Relaxed structures: Im-3m Na(110) on P-31m Ta2N(0001)

8 cells of Na(110) on 4 of Ta2N(0001), with [3-31] along [1-100]; the film is strained by +1.5% and −3.9% in the plane and +1.0% along its normal. The learned potential PET-MAD placed the film on the substrate, for up to three pairs of terminations. DFT then relaxed up to 6 Å on each side of the interface, with the rest of the substrate held and the rest of the film rigid, and the same atoms of each slab alone.

The interface (N36Na32Ta72), relaxed in r2SCAN+rVV10:
140
Lattice="0 9.1437 0 -10.5583 0 0 0 0 38.4" pbc="T T F"
Ta -8.738 0.002 7.166
Ta -3.459 0.002 7.166
Ta -6.189 1.582 7.168
Ta -0.909 1.582 7.168
Ta -8.829 3.003 7.165
Ta -3.55 3.003 7.165
Ta -6.099 4.574 7.166
Ta -0.82 4.574 7.166
Ta -8.828 6.154 7.168
Ta -3.549 6.154 7.168
Ta -6.189 7.575 7.165
Ta -0.91 7.575 7.165
N -5.279 0.003 8.316
N 0.001 0.003 8.316
N -7.918 4.574 8.316
N -2.639 4.574 8.316
Ta -7.033 -0.001 9.519
Ta -1.754 -0.001 9.519
Ta -9.679 1.52 9.52
Ta -4.4 1.52 9.52
Ta -7.039 3.051 9.518
Ta -1.76 3.051 9.518
Ta -9.672 4.571 9.519
Ta -4.393 4.571 9.519
Ta -7.04 6.092 9.52
Ta -1.76 6.092 9.52
Ta -9.678 7.622 9.518
Ta -4.399 7.622 9.518
N -7.918 1.526 10.758
N -2.639 1.526 10.758
N -5.278 3.049 10.757
N 0.001 3.049 10.757
N -5.278 6.097 10.758
N 0.001 6.097 10.758
N -7.918 7.62 10.757
N -2.639 7.62 10.757
Ta -8.798 0 12.003
Ta -3.519 0 12.003
Ta -6.159 1.524 12.003
Ta -0.88 1.524 12.003
Ta -8.799 3.048 12.003
Ta -3.519 3.048 12.003
Ta -6.159 4.572 12.003
Ta -0.88 4.572 12.003
Ta -8.799 6.096 12.003
Ta -3.519 6.096 12.003
Ta -6.159 7.62 12.003
Ta -0.88 7.62 12.003
N -5.279 0 13.216
N 0 0 13.216
N -7.919 4.572 13.216
N -2.64 4.572 13.216
Ta -7.039 0 14.429
Ta -1.76 0 14.429
Ta -9.678 1.524 14.429
Ta -4.399 1.524 14.429
Ta -7.039 3.048 14.429
Ta -1.76 3.048 14.429
Ta -9.678 4.572 14.429
Ta -4.399 4.572 14.429
Ta -7.039 6.096 14.429
Ta -1.76 6.096 14.429
Ta -9.678 7.62 14.429
Ta -4.399 7.62 14.429
N -7.916 1.52 15.685
N -2.64 1.518 15.683
N -5.288 3.043 15.68
N -0.004 3.043 15.678
N -5.286 6.101 15.681
N -0.003 6.101 15.68
N -7.917 7.622 15.686
N -2.64 7.627 15.684
Ta -0.884 1.527 16.944
Ta -8.808 3.038 16.929
Ta -3.532 3.035 16.921
Ta -6.164 4.573 16.929
Ta -0.881 4.572 16.92
Ta -8.809 6.105 16.934
Ta -3.531 6.108 16.922
Ta -0.885 7.613 16.949
Ta -8.787 9.143 16.948
Ta -3.512 0.001 16.956
Ta -6.164 1.528 16.957
Ta -6.164 7.615 16.955
N -5.275 0 18.143
N -7.931 4.573 18.099
N -2.65 4.574 18.08
N -10.553 9.141 18.125
Ta -1.765 3.022 19.322
Ta -9.74 4.564 19.319
Ta -4.454 4.571 19.29
Ta -1.752 6.118 19.33
Ta -1.771 0.001 19.388
Ta -9.652 1.561 19.365
Ta -4.382 1.565 19.394
Ta -7.043 3.027 19.352
Ta -7.029 6.116 19.358
Ta -9.654 7.581 19.375
Ta -4.366 7.581 19.383
Ta -7.058 9.136 19.398
N -0.02 3.049 20.332
N -7.914 1.521 20.41
N -2.616 1.537 20.407
N -5.298 3.071 20.386
N -5.279 6.072 20.381
N -0.009 6.089 20.385
N -2.616 7.617 20.411
N -7.914 7.596 20.452
Na -9.015 0.009 22.133
Na -8.811 5.505 22.136
Na -3.393 0.125 22.19
Na -6.13 7.42 22.2
Na -6.489 2.07 22.274
Na -1.05 2.426 22.321
Na -4.306 4.533 22.262
Na -1.296 6.828 22.313
Na -9.007 2.515 25.224
Na -1.033 0.159 25.285
Na -6.416 4.792 25.277
Na -3.738 7.046 25.307
Na -4.956 1.331 25.355
Na -2.403 3.701 25.352
Na -10.281 5.917 25.441
Na -7.662 8.245 25.385
Na -3.043 0.791 28.32
Na -7.002 1.934 28.32
Na -0.403 3.077 28.32
Na -4.362 4.22 28.32
Na -8.322 5.363 28.32
Na -1.723 6.506 28.32
Na -5.682 7.649 28.32
Na -9.642 8.792 28.32
Na -1.063 0.223 31.306
Na -5.022 1.366 31.306
Na -8.982 2.509 31.306
Na -2.383 3.652 31.306
Na -6.342 4.795 31.306
Na -10.301 5.938 31.306
Na -3.702 7.081 31.306
Na -7.662 8.224 31.306

The strained slab of Im-3m Na(110) alone (Na32), relaxed in r2SCAN+rVV10:
32
Lattice="0 9.1437 0 -10.5583 0 0 0 0 22.4" pbc="T T F"
Na -3.031 0.8 6.763
Na -6.991 1.95 6.768
Na -0.396 3.08 6.783
Na -4.342 4.227 6.77
Na -8.313 5.369 6.766
Na -1.709 6.513 6.772
Na -5.674 7.653 6.778
Na -9.631 8.803 6.777
Na -1.055 0.235 9.698
Na -5.01 1.381 9.693
Na -8.972 2.526 9.704
Na -2.376 3.665 9.706
Na -6.33 4.811 9.695
Na -10.291 5.951 9.694
Na -3.691 7.098 9.697
Na -7.65 8.24 9.705
Na -3.04 0.79 12.651
Na -6.999 1.933 12.651
Na -0.4 3.076 12.651
Na -4.359 4.219 12.651
Na -8.319 5.362 12.651
Na -1.72 6.505 12.651
Na -5.679 7.648 12.651
Na -9.639 8.791 12.651
Na -1.06 0.223 15.637
Na -5.019 1.366 15.637
Na -8.979 2.509 15.637
Na -2.38 3.651 15.637
Na -6.339 4.795 15.637
Na -10.298 5.938 15.637
Na -3.699 7.08 15.637
Na -7.659 8.223 15.637

The interface (N36Na32Ta72), relaxed in r2SCAN+rVV10:
140
Lattice="0 9.1437 0 -10.5583 0 0 0 0 38.4" pbc="T T F"
N -7.917 1.527 6.676
N -2.637 1.527 6.676
N -10.556 6.098 6.676
N -5.277 6.098 6.676
Ta -8.761 0.024 7.641
Ta -3.482 0.024 7.641
Ta -6.195 1.557 7.646
Ta -0.916 1.557 7.646
Ta -8.8 3.008 7.637
Ta -3.521 3.008 7.637
Ta -6.121 4.596 7.641
Ta -0.842 4.596 7.641
Ta -8.835 6.129 7.646
Ta -3.555 6.129 7.646
Ta -6.161 7.58 7.637
Ta -0.882 7.58 7.637
N -10.556 0.004 8.85
N -5.277 0.004 8.85
N -7.916 4.576 8.85
N -2.637 4.576 8.85
Ta -7.043 0 10.024
Ta -1.764 0 10.024
Ta -9.672 1.527 10.03
Ta -4.393 1.527 10.03
Ta -7.039 3.042 10.023
Ta -1.76 3.042 10.023
Ta -9.682 4.572 10.024
Ta -4.403 4.572 10.024
Ta -7.032 6.099 10.03
Ta -1.753 6.099 10.03
Ta -9.679 7.614 10.023
Ta -4.399 7.614 10.023
N -7.917 1.526 11.274
N -2.638 1.526 11.274
N -5.28 3.049 11.27
N -0.001 3.049 11.27
N -10.556 6.097 11.274
N -5.277 6.097 11.274
N -7.92 7.621 11.27
N -2.64 7.621 11.27
Ta -8.798 0 12.521
Ta -3.519 0 12.521
Ta -6.159 1.524 12.521
Ta -0.88 1.524 12.521
Ta -8.799 3.048 12.521
Ta -3.519 3.048 12.521
Ta -6.159 4.572 12.521
Ta -0.88 4.572 12.521
Ta -8.799 6.096 12.521
Ta -3.519 6.096 12.521
Ta -6.159 7.62 12.521
Ta -0.88 7.62 12.521
N -5.279 0 13.733
N 0 0 13.733
N -7.919 4.572 13.733
N -2.64 4.572 13.733
Ta -7.039 0 14.946
Ta -1.76 0 14.946
Ta -9.678 1.524 14.946
Ta -4.399 1.524 14.946
Ta -7.039 3.048 14.946
Ta -1.76 3.048 14.946
Ta -9.678 4.572 14.946
Ta -4.399 4.572 14.946
Ta -7.039 6.096 14.946
Ta -1.76 6.096 14.946
Ta -9.678 7.62 14.946
Ta -4.399 7.62 14.946
N -7.926 1.53 16.186
N -2.648 1.524 16.185
N -10.552 3.052 16.204
N -5.277 3.056 16.207
N -10.555 6.093 16.19
N -5.278 6.092 16.192
N -7.925 7.613 16.2
N -2.646 7.616 16.195
Ta -6.164 1.527 17.43
Ta -0.886 1.527 17.429
Ta -3.511 6.094 17.448
Ta -6.169 7.614 17.441
Ta -0.891 7.619 17.433
Ta -8.812 9.142 17.426
Ta -3.534 9.134 17.434
Ta -3.515 3.041 17.456
Ta -8.796 3.051 17.465
Ta -6.149 4.574 17.471
Ta -0.868 4.568 17.456
Ta -8.797 6.099 17.465
N -0.023 0.006 18.595
N -7.913 4.579 18.641
N -2.618 4.566 18.624
N -5.3 9.135 18.608
Ta -7.126 0.012 19.777
Ta -9.702 1.567 19.797
Ta -4.431 1.553 19.799
Ta -4.39 4.532 19.834
Ta -1.747 6.144 19.841
Ta -9.662 7.627 19.809
Ta -4.387 7.585 19.83
Ta -1.837 9.132 19.794
Ta -1.69 3.024 19.851
Ta -6.965 3.051 19.851
Ta -9.688 4.526 19.888
Ta -7.081 6.164 19.877
N -2.652 7.624 20.818
N -5.257 3.056 20.902
N -7.953 7.668 20.883
N -10.543 3.02 20.957
Na -0.547 0.862 22.626
Na -8.529 2.845 22.647
Na -1.207 4.403 22.683
Na -5.76 4.903 22.665
Na -9.167 6.556 22.726
Na -6.467 8.578 22.71
Na -3.918 2.14 22.775
Na -3.051 7.407 23.052
Na -8.819 0.147 25.693
Na -2.202 1.239 25.845
Na -6.185 2.394 25.764
Na -3.501 4.701 25.759
Na -7.454 5.805 25.82
Na -0.813 6.977 25.827
Na -10.132 3.563 25.858
Na -4.892 8.149 25.938
Na -0.211 0.727 28.822
Na -4.171 1.87 28.822
Na -8.13 3.013 28.822
Na -1.531 4.156 28.822
Na -5.49 5.299 28.822
Na -9.45 6.442 28.822
Na -2.851 7.585 28.822
Na -6.81 8.728 28.822
Na -8.79 0.16 31.809
Na -2.191 1.303 31.809
Na -6.15 2.445 31.809
Na -10.11 3.588 31.809
Na -3.511 4.731 31.809
Na -7.47 5.874 31.809
Na -0.871 7.017 31.809
Na -4.83 8.16 31.809

The interface (N36Na32Ta72), relaxed in r2SCAN+rVV10:
140
Lattice="0 9.1437 0 -10.5583 0 0 0 0 38.4" pbc="T T F"
N -7.917 1.526 6.705
N -2.638 1.526 6.705
N -10.555 3.047 6.703
N -5.276 3.047 6.703
N -10.557 6.098 6.705
N -5.278 6.098 6.705
N -7.915 7.619 6.703
N -2.636 7.619 6.703
Ta -8.759 0.001 7.651
Ta -3.48 0.001 7.651
Ta -6.178 1.562 7.652
Ta -0.899 1.562 7.652
Ta -8.816 3.018 7.65
Ta -3.537 3.018 7.65
Ta -6.119 4.573 7.651
Ta -0.84 4.573 7.651
Ta -8.817 6.134 7.652
Ta -3.538 6.134 7.652
Ta -6.176 7.59 7.65
Ta -0.897 7.59 7.65
N -10.555 0.003 8.883
N -5.276 0.003 8.883
N -7.916 4.575 8.883
N -2.637 4.575 8.883
Ta -9.676 1.527 10.07
Ta -4.397 1.527 10.07
Ta -7.037 3.045 10.066
Ta -1.758 3.045 10.066
Ta -9.679 4.571 10.067
Ta -4.4 4.571 10.067
Ta -7.037 6.098 10.07
Ta -1.758 6.098 10.07
Ta -9.677 7.616 10.066
Ta -4.398 7.616 10.066
Ta -7.04 9.142 10.067
Ta -1.761 9.142 10.067
N -7.918 1.526 11.307
N -2.639 1.526 11.307
N -5.279 3.049 11.306
N 0 3.049 11.306
N -5.279 6.098 11.307
N 0 6.098 11.307
N -7.919 7.621 11.306
N -2.64 7.621 11.306
Ta -8.798 0 12.56
Ta -3.519 0 12.56
Ta -6.159 1.524 12.56
Ta -0.88 1.524 12.56
Ta -8.799 3.048 12.56
Ta -3.519 3.048 12.56
Ta -6.159 4.572 12.56
Ta -0.88 4.572 12.56
Ta -8.799 6.096 12.56
Ta -3.519 6.096 12.56
Ta -6.159 7.62 12.56
Ta -0.88 7.62 12.56
N -5.279 0 13.773
N 0 0 13.773
N -7.919 4.572 13.773
N -2.64 4.572 13.773
Ta -7.03 0.003 14.985
Ta -9.672 1.524 14.981
Ta -4.394 1.523 14.98
Ta -7.036 3.047 14.979
Ta -1.758 3.045 14.977
Ta -9.672 4.571 14.983
Ta -4.392 4.573 14.982
Ta -7.037 6.1 14.978
Ta -1.757 6.097 14.982
Ta -9.675 7.623 14.983
Ta -4.393 7.623 14.983
Ta -1.75 9.142 14.986
N -7.912 1.525 16.232
N -2.632 1.523 16.226
N -5.282 3.045 16.223
N -0.005 3.043 16.221
N -5.281 6.102 16.221
N -0.006 6.1 16.226
N -7.914 7.627 16.228
N -2.633 7.619 16.235
Ta -6.18 4.575 17.45
Ta -8.792 6.087 17.448
Ta -8.801 0.002 17.481
Ta -3.524 0.005 17.471
Ta -6.145 1.52 17.478
Ta -0.865 1.51 17.47
Ta -8.793 3.065 17.451
Ta -3.51 3.056 17.454
Ta -0.902 4.567 17.457
Ta -3.514 6.082 17.462
Ta -6.144 7.64 17.467
Ta -0.867 7.629 17.483
N -10.543 -0.001 18.723
N -7.923 4.586 18.699
N -2.651 4.566 18.706
N -5.262 9.14 18.714
Ta -7.063 2.962 19.829
Ta -4.528 4.504 19.804
Ta -9.778 4.634 19.81
Ta -1.705 6.144 19.84
Ta -6.964 6.197 19.807
Ta -4.28 7.541 19.829
Ta -7.093 0.009 19.868
Ta -9.661 1.625 19.854
Ta -4.366 1.576 19.897
Ta -1.75 2.974 19.866
Ta -9.583 7.571 19.878
Ta -1.821 9.131 19.86
Na -8.742 0.421 22.721
Na -2.462 1.456 22.74
Na -5.995 2.791 22.744
Na -10.378 3.584 22.704
Na -3.4 5.134 22.654
Na -7.88 5.952 22.717
Na -0.855 7.386 22.713
Na -5.194 8.391 22.692
Na -0.297 0.992 25.802
Na -8.215 3.273 25.79
Na -1.615 4.429 25.821
Na -5.582 5.576 25.76
Na -2.955 7.864 25.786
Na -4.247 2.144 25.869
Na -9.544 6.723 25.855
Na -6.895 9.007 25.86
Na -8.867 0.456 28.83
Na -2.268 1.599 28.83
Na -6.227 2.742 28.83
Na -10.187 3.885 28.83
Na -3.588 5.028 28.83
Na -7.547 6.171 28.83
Na -0.948 7.314 28.83
Na -4.907 8.457 28.83
Na -0.288 1.031 31.816
Na -4.247 2.174 31.816
Na -8.207 3.317 31.816
Na -1.608 4.46 31.816
Na -5.567 5.603 31.816
Na -9.527 6.746 31.816
Na -2.928 7.889 31.816
Na -6.887 9.032 31.816
